Relaxed structures: amorphous SiO2/HfO2 with an oxide layer of 75% W and 25% La

Each slab has the added oxide between SiO2 below and HfO2 above. Learned potentials melted, quenched and relaxed it. DFT then relaxed only its middle, for up to 12 steps.

A slab (Hf24La2O117Si24W6), relaxed in r2SCAN:
173
Lattice="10.5 0 0 0 10.5 0 0 0 31" pbc="T T F"
O 0.84 8.941 5.433
O 9.098 7.178 5.675
O 3.725 9.862 5.696
O 5.346 7.885 5.752
O 8.989 4.465 5.937
O 6.382 10.398 5.887
O 1.665 0.791 6
O 8.192 1.866 6.092
O 4.191 5.452 6.128
Si 2.143 9.735 6.137
O 2.261 3.598 6.164
O 6.791 5.821 6.153
Si 9.937 8.491 6.212
Si 5.168 9.394 6.32
O 8.937 9.77 6.301
Si 8.383 5.905 6.422
Si 7.77 0.373 6.6
Si 5.375 6.476 6.55
Si 1.586 2.216 6.762
Si 9.028 3.075 6.789
O 0.037 2.566 6.968
Si 2.922 4.879 6.956
O 1.899 6.135 7.195
O 2.336 8.826 7.498
O 10.449 7.977 7.666
O 5.347 9.317 7.948
O 8.534 5.994 8.047
Si 1.474 7.513 7.975
O 2.355 1.893 8.148
O 5.153 6.781 8.147
O 7.542 0.557 8.196
O 8.458 3.424 8.287
O 3.437 4.273 8.387
Si 5.214 8.133 9.063
Si 2.932 2.97 9.202
Si 8.52 4.809 9.157
O 1.727 7.158 9.507
Si 7.562 0.415 9.84
O 1.683 3.614 10.041
O 7.164 5.072 10.009
O 3.986 8.672 10.002
O 9.774 4.689 10.144
O 4.023 2.344 10.2
O 6.292 8.163 10.23
O 8.806 9.905 10.287
O 6.138 0.056 10.492
O 7.832 1.823 10.722
Si 0.599 4.34 10.955
Si 1.506 7.264 11.064
Si 5.082 9.394 11.071
O 0.346 8.37 11.365
Si 6.811 5.385 11.56
O 1.017 5.787 11.609
Si 9.52 9.294 11.599
O 3.973 0.059 11.656
Si 4.164 1.636 11.68
O 5.271 5.903 11.844
O 2.818 7.342 12.021
Si 7.138 2.38 12.093
O 0.458 3.363 12.243
O 7.935 6.321 12.198
O 5.617 1.949 12.346
O 7.117 3.96 12.294
O 10.069 0.132 12.444
O 5.162 8.518 12.491
O 3.016 2.377 12.58
Si 4.399 7.104 12.559
O 8.534 8.695 12.704
Si 1.697 2.966 13.27
O 8.173 1.847 13.357
Si 8.386 7.233 13.457
W 9.717 1.057 13.953
O 0.952 1.651 13.971
O 9.823 6.803 14.041
O 4.063 6.726 14.099
La 1.486 6.437 14.204
O 1.935 4.176 14.271
O 1.713 9.118 14.463
O 7.244 7.246 14.591
O 9.384 10.353 15.18
O 5.673 0.545 15.341
O 9.912 2.394 15.717
La 5.468 7.233 15.824
W 2.042 9.656 16.089
O 1.803 0.94 16.401
O 4.662 4.812 16.427
O 3.644 9.006 16.506
O 2.244 6.202 16.666
W 6.241 0.179 16.916
O 7.047 9.007 16.943
O 2.115 3.276 17.038
O 0.663 9.016 17.023
W 0.43 2.283 17.134
W 3.112 4.789 17.234
O 7.76 1.006 17.257
Hf 9.079 9.513 17.491
O 10.271 0.815 18.033
O 10.238 3.617 18.081
O 9.322 7.697 18.132
O 4.982 0.524 18.178
O 4.862 7.356 18.377
O 3.52 4.904 18.982
O 8.693 9.791 19.514
O 3.701 2.285 19.942
O 8.834 5.647 19.879
O 0.876 5.776 19.889
Hf 10.069 7.384 19.883
O 6.184 9.183 19.901
O 0.962 2.266 19.968
O 8.925 2.305 19.991
O 6.164 2.356 20.015
O 0.733 9.259 20.014
O 5.939 5.836 20.091
W 5.038 7.678 20.07
Hf 4.833 0.598 20.227
Hf 10.119 0.635 20.24
Hf 10.047 4.012 20.206
O 3.762 9.194 20.152
Hf 4.9 3.948 20.302
O 3.613 6.965 21.055
Hf 2.3 2.297 21.441
Hf 7.519 5.799 21.429
O 8.699 7.647 21.395
Hf 2.134 9.327 21.44
Hf 7.58 9.36 21.405
Hf 7.558 2.302 21.479
Hf 2.103 5.734 21.489
O 3.41 4.122 21.635
O 3.362 0.545 21.679
O 8.718 0.516 21.768
O 8.648 4.058 21.757
O 0.906 0.523 21.909
O 6.152 0.503 21.854
O 0.858 4.031 21.892
O 6.151 4.053 21.937
O 1.061 7.518 21.927
O 6.166 7.608 21.859
O 2.059 2.287 23.581
O 7.307 2.298 23.573
O 2.061 5.793 23.58
O 7.31 5.784 23.573
O 2.057 9.289 23.581
O 7.305 9.286 23.572
O 4.781 2.291 23.768
O 10.033 2.292 23.767
O 4.784 5.79 23.766
O 10.036 5.792 23.772
O 4.779 9.291 23.768
O 10.031 9.291 23.767
Hf 0.65 0.541 24.063
Hf 5.896 0.541 24.056
Hf 0.653 4.041 24.064
Hf 5.904 4.041 24.058
Hf 0.652 7.542 24.065
Hf 5.899 7.541 24.055
Hf 3.318 2.289 25.163
Hf 8.565 2.29 25.157
Hf 3.321 5.789 25.161
Hf 8.565 5.788 25.159
Hf 3.315 9.289 25.164
Hf 8.563 9.289 25.156
O 2.024 0.539 25.535
O 7.274 0.542 25.521
O 2.029 4.042 25.533
O 7.276 4.043 25.534
O 2.027 7.542 25.537
O 7.275 7.538 25.525
O 4.467 0.54 25.588
O 9.714 0.54 25.585
O 4.471 4.04 25.586
O 9.718 4.039 25.587
O 4.469 7.539 25.584
O 9.715 7.542 25.588

A slab (Hf24La2O117Si24W6), relaxed in r2SCAN:
173
Lattice="10.5 0 0 0 10.5 0 0 0 31" pbc="T T F"
O 9.739 0.756 5.409
O 1.187 9.284 5.538
O 9.006 8.667 5.737
O 8.738 3.546 5.836
O 8.251 6.157 5.82
Si 10.173 9.781 5.995
O 3.973 8.956 6.138
O 2.245 6.961 6.196
O 6.047 0.08 6.254
Si 9.345 2.083 6.319
O 5.645 2.652 6.345
O 3.972 4.904 6.345
O 6.487 8.022 6.407
Si 2.411 8.58 6.41
Si 8.047 7.609 6.534
Si 8.325 4.835 6.757
Si 5.438 9.182 6.813
O 3.032 2.526 6.863
O 0.265 2.458 6.985
Si 4.377 3.445 6.977
Si 6.451 1.424 7.057
Si 2.793 5.747 7.124
O 8.058 1.578 7.18
Si 1.647 2.975 7.618
O 1.712 4.614 7.596
O 6.914 4.845 7.604
O 10.213 9.863 7.616
O 9.506 5.06 7.87
O 2.159 9.079 7.946
O 8.411 7.379 8.143
O 3.34 6.514 8.436
O 4.755 3.789 8.537
O 0.404 7.352 8.539
O 5.422 9.258 8.456
O 5.941 1.275 8.59
Si 0.667 8.96 8.56
Si 9.608 6.411 8.768
O 1.731 2.239 9.047
Si 6.05 4.673 8.985
O 5.594 6.144 9.539
Si 6.051 10.412 9.477
Si 4.073 6.669 9.845
O 10.023 1.286 10.079
O 0.54 9.298 10.074
O 7.648 10.284 10.06
Si 0.708 2.398 10.335
O 6.632 3.914 10.3
O 9.356 6.11 10.329
O 3.834 8.192 10.27
O 10.328 3.755 10.436
O 4.969 0.013 10.68
Si 8.965 0.377 10.899
O 3.441 5.783 11.062
Si 3.903 9.433 11.294
Si 9.682 4.904 11.389
O 2.384 9.95 11.628
O 1.625 2.328 11.67
Si 0.846 9.3 11.657
Si 6.681 4.263 11.89
O 8.229 1.405 11.958
O 9.895 10.075 11.993
O 8.241 4.562 12.139
O 5.605 5.351 12.412
O 0.152 5.266 12.585
Si 3.967 5.454 12.562
O 0.886 8.048 12.604
O 4.686 8.848 12.577
O 6.223 2.987 12.866
Si 2.511 2.597 13.018
O 3.281 4.043 12.995
O 3.503 1.312 13.324
W 7.288 1.608 13.482
O 3.69 6.666 13.647
O 6.51 0.157 13.978
Si 4.19 8.213 13.962
La 0.067 6.711 14.21
O 1.628 2.321 14.363
O 8.444 8.102 14.456
O 3.045 9.243 14.493
O 8.379 2.066 14.76
W 2.494 0.542 14.851
O 5.456 8.24 14.984
O 0.839 0.086 15.396
O 8.734 5.388 15.46
O 1.504 5.274 15.607
W 7.206 8.516 15.629
O 3.37 0.926 16.259
O 7.799 9.966 16.475
La 9.71 1.19 16.746
O 7.298 7.21 16.784
O 3.051 7.901 16.948
W 7.988 4.971 17.002
W 1.89 4.349 17.054
O 0.918 2.897 17.183
O 6.188 4.706 17.235
O 8.527 3.321 17.267
O 3.628 3.926 17.252
O 8.723 5.788 18.445
W 3.213 8.796 18.397
O 4.84 9.563 18.391
O 1.816 9.95 18.433
O 1.505 5.405 18.452
Hf 5.109 3.768 18.702
O 9.854 0.596 18.936
O 5.243 1.881 18.887
O 2.982 7.463 19.721
Hf 5.376 0.264 20.137
O 10.104 3.695 20.054
O 6.777 4.159 20.061
O 3.577 4.278 20.072
O 6.918 9.302 20.12
Hf 8.741 5.132 20.344
O 10.341 8.995 20.267
Hf 1.252 0.069 20.38
Hf 1.943 5.693 20.449
O 3.386 9.992 20.436
Hf 8.696 10.407 20.39
O 0.014 6.165 20.611
O 7.256 1.293 20.763
O 1.895 1.91 21.043
O 10.069 0.981 21.462
O 4.903 1.752 21.537
O 8.319 6.791 21.532
O 5.056 7.128 21.508
Hf 0.075 2.847 21.7
Hf 6.684 2.98 21.73
Hf 3.461 3.078 21.743
Hf 3.479 8.351 21.728
Hf 10.322 7.821 21.805
Hf 6.748 8.092 21.76
O 1.879 7.022 21.961
O 8.588 3.91 22.149
O 1.679 4.271 22.12
O 8.623 9.307 22.227
O 1.547 9.527 22.173
O 5.226 9.584 22.212
O 5.13 4.176 22.307
O 3.386 3.03 23.865
O 6.874 3.027 23.868
O 10.361 3.029 23.863
O 3.396 8.281 23.858
O 6.886 8.279 23.863
O 10.376 8.28 23.861
O 3.382 0.309 24.052
O 6.88 0.309 24.06
O 10.377 0.307 24.054
O 3.384 5.556 24.061
O 6.88 5.558 24.067
O 10.379 5.555 24.061
Hf 1.629 4.449 24.345
Hf 1.63 9.698 24.338
Hf 5.133 9.694 24.342
Hf 8.628 9.693 24.344
Hf 5.132 4.444 24.354
Hf 8.626 4.443 24.351
Hf 3.378 1.78 25.446
Hf 10.373 1.781 25.445
Hf 3.387 7.035 25.446
Hf 10.382 7.032 25.447
Hf 6.876 1.78 25.453
Hf 6.885 7.034 25.453
O 1.621 3.079 25.812
O 5.126 3.077 25.831
O 8.62 3.077 25.829
O 1.637 8.332 25.81
O 5.137 8.331 25.821
O 8.633 8.33 25.823
O 1.627 0.639 25.863
O 5.124 0.634 25.869
O 8.629 0.634 25.871
O 1.633 5.893 25.869
O 5.131 5.889 25.878
O 8.635 5.887 25.875

A slab (Hf24La2O117Si24W6), relaxed in r2SCAN:
173
Lattice="10.5 0 0 0 10.5 0 0 0 30" pbc="T T F"
O 8.508 2.124 5.112
O 8 7.351 5.122
O 0.157 7.94 5.079
O 2.84 7.321 5.162
O 0.565 1.267 5.266
O 5.411 6.386 5.327
O 2.162 9.77 5.276
O 5.884 2.443 5.351
O 3.276 1.653 5.482
O 7.429 4.682 5.48
O 9.048 9.944 5.477
Si 9.534 1 5.745
Si 1.643 8.293 5.659
Si 9.2 8.319 5.729
Si 7.337 3.072 5.785
Si 6.974 6.236 5.798
Si 1.981 0.748 5.891
Si 3.934 6.487 6.021
O 3.195 5.057 6.246
Si 4.66 1.943 6.301
O 4.979 0.571 7.117
O 9.583 1.3 7.348
O 9.196 7.953 7.331
O 1.437 8.235 7.256
O 7.467 2.858 7.393
O 4.41 3.12 7.39
O 7.012 6.582 7.399
O 1.915 0.639 7.537
Si 3.121 4.091 7.534
O 4.149 7.168 7.463
O 1.792 3.168 7.666
O 7.395 0.229 7.963
Si 8.22 1.629 8.151
Si 5.835 0.018 8.37
Si 8.152 7.243 8.36
O 5.653 8.961 8.535
Si 1.863 1.843 8.629
Si 4.365 8.078 8.753
Si 1.665 8.32 8.831
O 3.351 4.799 8.974
O 9.243 6.161 9.007
O 3.106 9.063 9.034
O 1.906 6.817 9.366
O 0.553 1.914 9.553
O 5.615 0.911 9.672
O 8.5 1.649 9.725
O 3.072 1.883 9.688
O 7.367 7.629 9.758
O 0.535 8.946 9.829
Si 3.181 6.023 9.993
O 4.471 7.026 9.97
O 9.267 3.897 10.216
Si 9.775 2.386 10.405
Si 9.516 5.457 10.438
O 6.299 5.323 10.881
O 0.464 5.442 11.113
Si 7.109 6.739 11.113
Si 5.946 1.118 11.238
Si 3.419 2.276 11.223
O 4.268 3.67 11.222
Si 0.807 9.12 11.44
O 6.622 2.638 11.504
O 8.58 6.2 11.55
O 2.907 5.807 11.574
O 1.981 10.24 11.604
Si 5.778 4.019 11.659
O 6.889 0.06 11.903
O 4.451 1.222 11.894
O 10.024 1.957 11.929
O 2.074 2.436 12.126
Si 1.441 6.15 12.161
O 1.174 7.735 12.169
O 6.451 7.594 12.329
O 10.247 9.912 12.379
W 1.141 0.932 12.876
O 5.825 4.386 13.278
La 8.376 0.808 13.425
O 1.28 5.545 13.652
O 2.494 0.636 14.018
W 6.201 8.056 14.146
O 4.387 8.296 14.187
O 0.037 1.07 14.27
O 9.546 3.804 14.444
O 7.36 9.355 14.379
O 6.893 2.141 14.789
O 6.771 6.532 14.835
W 5.776 3.463 14.872
O 4.19 2.725 14.957
W 0.543 4.461 14.989
O 1.666 3.136 15.397
O 1.792 8.035 15.832
Hf 2.838 1.406 15.915
W 3.507 8.134 16.042
O 4.057 6.402 16.086
O 3.837 10.079 16.065
O 6.111 4.38 16.345
O 5.8 8.398 16.3
O 0.24 5.43 16.411
Hf 6.099 6.408 16.919
O 1.243 1.157 17.18
O 4.113 1.576 17.439
O 7.884 6.646 17.575
O 6.929 0.812 17.705
Hf 5.383 10.173 17.684
O 3.669 8.313 17.901
La 0.203 7.096 18.228
O 1.28 9.234 18.563
W 1.063 0.432 18.827
O 5.523 6.185 18.883
O 2.528 3.657 19.049
O 8.811 3.185 19.131
O 9.022 8.557 19.114
O 6.082 8.723 19.072
O 5.717 3.224 19.243
Hf 7.347 1.956 19.362
Hf 3.893 2.289 19.353
Hf 7.626 7.151 19.518
O 4.986 0.5 19.607
O 2.045 6.373 19.62
O 9.998 0.681 19.654
O 9.471 6.004 19.734
Hf 3.87 7.234 19.698
O 2.354 0.947 19.906
O 7.512 0.458 20.689
Hf 9.073 4.346 20.733
Hf 2.25 4.623 20.745
Hf 5.704 4.544 20.845
Hf 9.262 9.579 20.828
O 7.31 5.678 20.881
Hf 5.871 9.719 20.864
O 4.062 5.717 21.021
O 3.918 3.182 21.241
O 0.461 3.728 21.187
O 4.192 8.501 21.151
O 7.345 3.16 21.28
O 7.489 8.415 21.274
O 0.285 8.549 21.309
O 2.186 4.445 22.938
O 9.185 4.446 22.933
O 5.683 4.452 22.936
O 2.187 9.693 22.937
O 5.684 9.701 22.933
O 9.181 9.697 22.934
O 2.184 1.916 23.13
O 5.684 1.924 23.128
O 9.185 1.919 23.13
O 2.184 7.166 23.131
O 5.684 7.174 23.134
O 9.184 7.169 23.125
Hf 0.435 3.033 23.419
Hf 3.933 3.037 23.419
Hf 7.435 3.037 23.416
Hf 0.435 8.283 23.416
Hf 3.933 8.285 23.421
Hf 7.435 8.287 23.417
Hf 2.184 0.447 24.521
Hf 9.183 0.448 24.519
Hf 5.684 0.451 24.518
Hf 2.183 5.697 24.523
Hf 5.683 5.7 24.522
Hf 9.184 5.699 24.517
O 0.434 1.594 24.948
O 3.933 1.596 24.945
O 7.433 1.598 24.943
O 0.434 4.403 24.89
O 3.935 4.404 24.894
O 7.434 4.405 24.89
O 0.431 6.845 24.945
O 3.932 6.846 24.949
O 7.437 6.848 24.944
O 0.432 9.653 24.888
O 3.935 9.655 24.894
O 7.434 9.655 24.892

A slab (Hf24La2O117Si24W6), relaxed in r2SCAN:
173
Lattice="10.5 0 0 0 10.5 0 0 0 31" pbc="T T F"
O 2.934 7.616 5.333
O 2.021 5.082 5.486
O 2.283 10.496 5.701
O 10.009 3.853 5.852
O 4.697 5.555 5.891
Si 3.159 6.142 6.017
O 1.854 2.555 6.106
O 7.084 4.106 6.107
Si 2.674 8.983 6.215
Si 1.091 3.98 6.285
O 6.705 0.15 6.465
Si 2.622 1.268 6.685
O 4.266 1.364 6.673
Si 8.585 3.684 6.698
O 9.384 10.019 6.662
Si 6.032 5.204 6.781
O 4.204 9.258 6.792
O 8.49 2.088 7.042
O 6.965 6.523 7.035
O 1.292 8.655 7.046
Si 5.177 0.056 7.072
Si 8.154 0.487 7.193
O 9.471 7.399 7.265
Si 10.236 8.835 7.458
O 2.877 6.383 7.604
O 1.141 4.42 7.851
O 8.774 4.814 7.879
Si 8.352 6.4 7.897
O 2.164 1.002 8.245
O 5.543 4.683 8.255
O 5.476 10.496 8.635
Si 2.068 5.465 8.667
O 8.065 0.122 8.771
O 10.206 9.215 9.038
O 4.883 2.411 9.265
O 1.226 6.656 9.434
Si 4.682 3.997 9.497
O 3.154 4.581 9.481
O 8.237 6.839 9.459
Si 1.85 0.339 9.721
O 9.167 2.618 9.726
Si 4.774 0.89 9.827
Si 9.165 0.959 9.874
Si 0.727 8.156 9.916
O 1.94 9.214 10.038
O 0.319 0.825 10.064
O 3.256 0.769 10.422
Si 9.035 3.719 10.924
O 7.468 4.058 10.908
Si 8.973 6.754 10.908
O 9.633 5.239 10.987
O 5.697 0.438 11.051
O 5.031 4.117 11.108
O 10.229 7.773 11.126
O 8.417 0.612 11.272
O 4.094 7.536 11.837
Si 6.957 0.656 11.994
Si 6.339 3.712 11.979
O 7.889 7.304 11.998
O 9.492 2.977 12.304
O 6.657 2.199 12.538
O 1.232 1.118 12.812
O 7.03 9.83 12.954
O 6.455 4.778 13.219
Si 7.454 8.281 13.231
W 3.88 7.644 13.522
W 0.116 2.166 13.574
O 2.203 7.377 13.78
O 6.172 7.478 13.921
O 4.231 9.414 14.052
O 1.009 3.566 14.183
O 8.671 8.317 14.307
O 4.34 5.945 14.378
O 5.204 1.374 14.711
W 6.137 5.647 14.85
O 9.855 1.301 14.931
Si 4.45 10.493 15.239
O 7.859 6.081 15.289
O 6.031 3.893 15.522
Si 4.938 2.68 15.647
Si 8.966 7.331 15.562
O 3.428 3.19 15.725
O 10.387 6.636 15.742
O 3.099 0.446 15.926
La 1.701 5.006 15.864
O 5.388 9.811 16.414
O 5.589 6.324 16.632
O 2.882 6.99 16.645
O 8.717 8.064 16.981
O 5.196 2.209 17.198
O 1.159 2.97 17.232
La 9.772 0.164 17.275
O 7.326 0.737 17.306
Hf 2.862 1.838 17.421
O 0.721 8.769 17.393
O 8.904 2.751 17.678
O 0.11 5.154 17.796
W 4.174 6.602 17.806
O 1.495 0.513 17.947
O 3.382 4.93 17.995
Hf 10.321 7.098 18.041
W 5.903 10.418 18.142
Hf 6.941 2.702 18.231
O 4.097 8.351 18.362
O 3.982 0.248 18.561
W 10.421 3.374 18.642
Hf 2.218 9.233 18.621
O 6.768 4.558 18.764
O 6.802 9.152 18.923
O 3.286 2.579 19.312
O 6.173 1.326 19.446
O 1.357 7.434 19.475
O 0.175 1.901 19.623
O 9.079 6.925 19.613
O 9.375 10.215 19.698
O 4.223 6.396 19.775
O 1.233 4.16 19.879
O 9.209 4.029 19.971
Hf 3.326 4.551 20.097
Hf 7.712 5.461 20.247
O 1.9 10.152 20.401
Hf 3.478 0.987 20.548
Hf 8.302 8.728 20.502
O 6.703 7.195 20.562
O 5 4.022 20.921
O 4.754 9.831 21.086
Hf 0.187 0.272 21.454
Hf 0.969 7.07 21.525
Hf 4.952 7.692 21.51
O 10.205 8.679 21.533
O 1.846 1.912 21.749
Hf 0.33 3.656 21.655
O 2.298 5.306 21.737
O 2.919 8.051 21.916
O 7.373 9.617 21.938
O 7.455 4.717 22.049
O 10.104 5.531 21.992
O 4.399 1.73 22.109
O 9.655 1.976 22.061
Hf 5.7 0.218 22.774
Hf 5.644 3.945 22.769
O 4.74 6.014 22.777
O 6.662 2.208 23.01
O 7.2 7.16 23.218
O 5.144 8.64 23.399
O 1.616 10.449 23.397
O 1.252 3.805 23.523
O 1.47 7.064 23.537
O 9.627 10.424 23.521
Hf 2.828 1.813 23.659
Hf 8.434 1.67 23.811
O 3.876 3.631 23.812
Hf 2.77 5.425 23.837
Hf 8.467 5.492 23.777
O 9.513 7.283 23.775
Hf 3.059 8.849 23.846
O 9.122 3.588 24.016
O 4.055 0.273 24.084
O 7.126 0.086 24.18
Hf 8.129 8.792 24.182
O 6.557 5.005 24.556
Hf 5.684 6.869 24.635
O 3.689 7.016 24.897
Hf 0.435 0.022 25.11
Hf 0.259 3.637 25.216
Hf 0.373 7.175 25.236
O 1.647 1.854 25.322
O 9.643 1.672 25.504
O 1.639 5.28 25.545
O 1.728 8.901 25.476
O 9.663 5.463 25.557
O 6.96 7.996 25.587
O 9.701 8.933 25.661

A slab (Hf24La2O117Si24W6), relaxed in r2SCAN:
173
Lattice="10.5 0 0 0 10.5 0 0 0 31" pbc="T T F"
O 0.076 7.246 5.404
O 2.615 6.814 5.58
O 7.717 6.801 5.934
O 3.907 4.44 5.985
O 1.752 9.341 6.046
O 5.443 2.107 6.071
O 6.523 4.466 6.122
O 3.986 0.092 6.231
O 5.176 6.732 6.223
Si 1.427 7.761 6.156
Si 9.23 7.217 6.334
Si 3.738 6.014 6.413
O 6.92 10.473 6.417
Si 5.208 3.607 6.548
O 9.103 8.836 6.519
Si 6.545 5.991 6.69
Si 5.449 0.635 6.75
Si 2.524 10.424 6.978
O 1.488 1.186 7.204
Si 8.323 10.082 7.187
O 9.348 0.839 7.389
O 10.342 3.313 7.418
O 9.539 5.99 7.378
O 1.266 7.563 7.773
Si 0.108 1.765 7.898
O 3.376 6.123 7.998
O 5.057 3.62 8.164
Si 10.142 4.735 8.198
O 6.45 5.825 8.34
O 5.37 0.556 8.37
O 2.964 9.984 8.497
O 7.96 9.428 8.614
O 1.083 5.178 8.809
Si 2.001 6.512 8.769
Si 5.653 4.68 9.228
Si 4.172 0.146 9.376
O 0.191 1.695 9.521
O 9.241 4.544 9.525
O 6.72 3.873 10.109
Si 8.328 9.107 10.149
O 1.843 7.252 10.211
O 3.771 1.391 10.286
O 4.545 5.242 10.294
O 9.834 8.506 10.297
O 4.779 9.427 10.298
O 7.134 8.126 10.667
O 8.111 10.451 11.03
Si 0.385 2.085 11.095
Si 9.786 4.732 11.052
Si 0.48 7.615 11.095
O 0.511 3.691 11.26
Si 5.729 8.621 11.332
O 10.248 6.21 11.403
O 1.639 1.324 11.721
Si 7.071 3.772 11.667
Si 3.231 1.504 11.821
Si 4.774 5.653 11.844
O 5.038 7.233 11.881
O 9.638 1.695 12.034
O 6.986 2.185 12.035
O 8.526 4.352 12
Si 8.198 1.051 12.2
O 3.598 3.019 12.305
O 0.913 8.349 12.435
O 5.971 4.693 12.455
O 5.935 9.368 12.724
O 3.932 0.518 12.836
O 3.668 5.488 13.033
O 7.804 0.562 13.684
Hf 5.687 0.588 13.837
W 3.784 3.807 14.017
Si 1.003 8.273 14.097
O 4.993 2.463 14.509
O 0.272 6.854 14.535
O 2.58 8.23 14.466
La 4.713 7.888 14.622
O 2.296 3.451 14.739
O 0.123 9.46 14.737
O 8.213 7.588 15.09
O 5.635 9.959 15.334
O 4.664 4.747 15.497
Si 9.465 6.666 15.504
La 8.617 9.779 15.634
O 9.159 5.095 15.723
O 7.036 3.022 16.436
O 9.8 1.861 16.535
W 5.366 3.441 16.723
O 4.621 7.335 16.91
O 9.973 7.321 17.008
O 4.347 1.988 17.079
Hf 9.561 3.755 17.14
O 0.514 5.117 17.701
O 2.134 7.554 17.789
O 1.983 0.261 17.859
O 9.093 10.147 17.942
Hf 0.2 0.999 18.099
O 5.341 4.204 18.299
W 0.55 6.782 18.453
W 3.885 7.748 18.468
O 8.315 4.223 18.582
O 4.652 9.43 18.589
Hf 3.839 0.733 18.652
O 0.374 2.867 18.75
O 7.476 8.171 18.765
O 4.319 6.372 19.444
O 0.071 8.345 19.414
W 8.332 9.413 19.555
O 1.743 6.062 19.81
O 4.926 1.865 19.896
O 9.763 5.911 19.93
O 7.066 0.081 19.983
O 10.165 0.389 20.064
O 6.603 5.661 20.177
O 2.622 0.67 20.265
O 2.963 3.664 20.267
O 2.937 8.383 20.257
Hf 0.96 4.129 20.371
W 8.066 4.694 20.369
Hf 4.915 4.308 20.523
Hf 1.328 9.624 20.642
O 6.927 3.309 20.847
O 9.479 3.388 20.931
O 8.746 8.607 21.191
Hf 6.201 1.427 21.595
Hf 2.69 6.783 21.59
Hf 9.934 1.6 21.772
Hf 3.123 1.98 21.752
O 1.201 2.769 21.815
Hf 9.868 7.04 21.757
O 4.281 5.626 21.97
O 1.087 8.121 21.973
O 4.788 3.037 22.114
O 1.041 5.544 22.091
O 8.426 5.58 22.053
O 1.006 0.28 22.237
O 4.576 0.424 22.186
O 8.111 0.837 22.179
O 2.839 1.585 23.822
O 6.345 1.581 23.819
O 9.848 1.585 23.822
O 2.834 6.833 23.804
O 6.345 6.827 23.801
O 9.851 6.833 23.803
O 2.846 4.304 24.015
O 6.346 4.298 24.006
O 9.846 4.303 24.015
O 2.844 9.558 24.005
O 6.346 9.553 23.998
O 9.849 9.557 24.005
Hf 1.096 0.176 24.302
Hf 4.597 0.171 24.297
Hf 8.098 0.171 24.298
Hf 1.096 5.421 24.293
Hf 4.597 5.415 24.289
Hf 8.096 5.414 24.289
Hf 2.846 2.834 25.408
Hf 6.346 2.832 25.405
Hf 9.846 2.834 25.409
Hf 2.844 8.082 25.39
Hf 6.347 8.079 25.384
Hf 9.848 8.081 25.389
O 1.095 1.538 25.785
O 4.596 1.536 25.775
O 8.096 1.533 25.777
O 1.096 3.983 25.828
O 4.599 3.98 25.827
O 8.093 3.979 25.826
O 1.095 6.788 25.768
O 4.594 6.786 25.755
O 8.097 6.783 25.757
O 1.096 9.231 25.821
O 4.598 9.226 25.816
O 8.095 9.224 25.814
